Relaxed point defects in InTe3Li5 (Cmcm)

Each is one defect in a periodic cell, named by the atoms that it adds and removes. Nearby atoms may have rearranged, and its site needn't be the most stable one. Unless it was free, the lattice is the bulk crystal's, which may come from another functional.

One Te vacancy (In10Li50Te29), relaxed in r2SCAN+rVV10:
89
Lattice="9.0063 0 -4.829 4.5032 0 9.658 6.7547 -20.9782 -4.829" pbc="T T T"
In 15.171 -19.421 -8.222
Li 13.578 -17.18 -6.121
Te 11.29 -15.402 -6.072
Li 13.519 -13.73 -6.047
Te 11.256 -8.898 -6.035
In 11.315 -20.539 -3.889
Te 13.538 -18.53 -3.678
In 15.763 -20.527 -3.622
Te 9.111 -18.578 -3.624
Li 11.277 -16.87 -3.627
Li 15.763 -16.869 -3.621
Li 7.08 -16.72 -3.601
Li 11.263 -13.777 -3.624
Li 6.739 -13.736 -3.621
Te 9.01 -12.138 -3.63
Te 13.511 -12.138 -3.627
Li 6.763 -10.462 -3.624
Li 11.258 -10.477 -3.625
Li 6.754 -7.285 -3.622
Li 11.27 -7.297 -3.622
Te 9.031 -5.66 -3.648
Li 6.753 -3.975 -3.622
In 4.594 -0.472 -1.786
In 8.981 -0.598 -1.532
Te 11.237 -2.485 -1.254
Li 9.064 -17.172 -1.191
Li 13.456 -17.173 -1.221
Te 6.768 -15.375 -1.216
Te 11.26 -15.361 -1.206
Te 15.751 -15.375 -1.196
Li 9.017 -13.732 -1.214
Li 13.501 -13.732 -1.199
Li 9.008 -10.556 -1.207
Li 13.508 -10.559 -1.206
Li 4.504 -10.543 -1.206
Te 6.761 -8.896 -1.208
Te 11.261 -8.903 -1.206
Li 4.505 -7.253 -1.204
Li 9.015 -7.26 -1.214
Li 13.507 -7.256 -1.208
Li 9.005 -4.183 -1.235
Li 4.457 -4.124 -1.182
Te 6.748 -2.522 -1.243
Te 2.25 -2.33 -1.207
Li 17.946 -17.189 -1.113
In 16.365 -19.419 0.966
Te 13.414 -18.58 1.212
Li 11.245 -16.874 1.216
Li 15.44 -16.718 1.19
Li 6.756 -13.767 1.208
Li 11.254 -13.778 1.211
Li 15.778 -13.735 1.208
Te 9.006 -12.138 1.213
Te 13.505 -12.138 1.219
Li 6.755 -10.475 1.206
Li 11.257 -10.474 1.211
Li 15.754 -10.466 1.212
Li 6.758 -7.29 1.204
Li 11.252 -7.29 1.21
Te 9.005 -5.651 1.206
Te 4.513 -5.645 1.21
Te 13.497 -5.645 1.203
Li 2.28 -3.885 1.167
Li 6.774 -3.879 1.214
Li 11.236 -3.881 1.197
Te 8.981 -18.53 1.264
In 11.206 -20.536 1.467
Li 13.512 -17.176 3.622
Li 13.509 -13.763 3.623
Li 8.999 -13.732 3.634
Li 13.508 -10.553 3.624
Li 9.004 -10.545 3.619
Te 6.748 -8.9 3.62
Te 11.255 -8.893 3.622
Li 8.997 -7.26 3.629
Li 13.507 -7.252 3.618
Li 4.501 -4.168 3.621
Li 9.002 -4.186 3.648
Li 13.552 -4.124 3.596
In 4.501 -0.517 3.618
Te 11.226 -15.405 3.661
Te 6.771 -2.486 3.667
Te 11.259 -2.527 3.654
In 9.027 -0.6 3.946
In 13.411 -0.477 4.191
Te 9.007 -12.11 6.036
Li 6.74 -7.295 6.038
Te 8.979 -5.66 6.063
Li 6.723 -3.884 6.076
